Relaxed crystal structures

TlOsCl6 (F-43m), relaxed in r2SCAN:
{"group": "F-43m", "cell": {"a": 9.807}, "sites": [["Tl", "4c", 0.25, 0.25, 0.25], ["Os", "4a", 0, 0, 0], ["Cl", "24f", 0.2353, 0, 0]]}

TlAuCl6 (F-43m), relaxed in r2SCAN:
{"group": "F-43m", "cell": {"a": 9.859}, "sites": [["Tl", "4c", 0.25, 0.25, 0.25], ["Au", "4a", 0, 0, 0], ["Cl", "24f", 0.2371, 0, 0]]}

TlReCl6 (F-43m), relaxed in r2SCAN:
{"group": "F-43m", "cell": {"a": 9.762}, "sites": [["Tl", "4c", 0.25, 0.25, 0.25], ["Re", "4a", 0, 0, 0], ["Cl", "24f", 0.2374, 0, 0]]}

TlTaCl6 (F-43m), no spin, relaxed in r2SCAN:
{"group": "F-43m", "cell": {"a": 9.952}, "sites": [["Tl", "4c", 0.25, 0.25, 0.25], ["Ta", "4a", 0, 0, 0], ["Cl", "24f", 0.237, 0, 0]]}

TlWCl6 (I-4m2), relaxed in r2SCAN:
{"group": "I-4m2", "cell": {"a": 7.688, "c": 8.125}, "sites": [["Tl", "2a", 0, 0, 0], ["W", "2c", 0, 0.5, 0.25], ["Cl", "4f", 0, 0.5, 0.5314], ["Cl", "8h", 0.217, 0.717, 0.25]]}

TlIrCl6 (F-43m), relaxed in r2SCAN:
{"group": "F-43m", "cell": {"a": 9.679}, "sites": [["Tl", "4c", 0.25, 0.25, 0.25], ["Ir", "4a", 0, 0, 0], ["Cl", "24f", 0.2378, 0, 0]]}

TlAuCl2 (Pa-3), no spin, relaxed in r2SCAN:
{"group": "Pa-3", "cell": {"a": 7.905}, "sites": [["Au", "4a", 0, 0, 0], ["Tl", "4b", 0.5, 0.5, 0.5], ["Cl", "8c", 0.1668, 0.1668, 0.1668]]}

TlAuCl2 (Pa-3), relaxed in r2SCAN:
{"group": "Pa-3", "cell": {"a": 7.905}, "sites": [["Au", "4a", 0, 0, 0], ["Tl", "4b", 0.5, 0.5, 0.5], ["Cl", "8c", 0.1668, 0.1668, 0.1668]]}
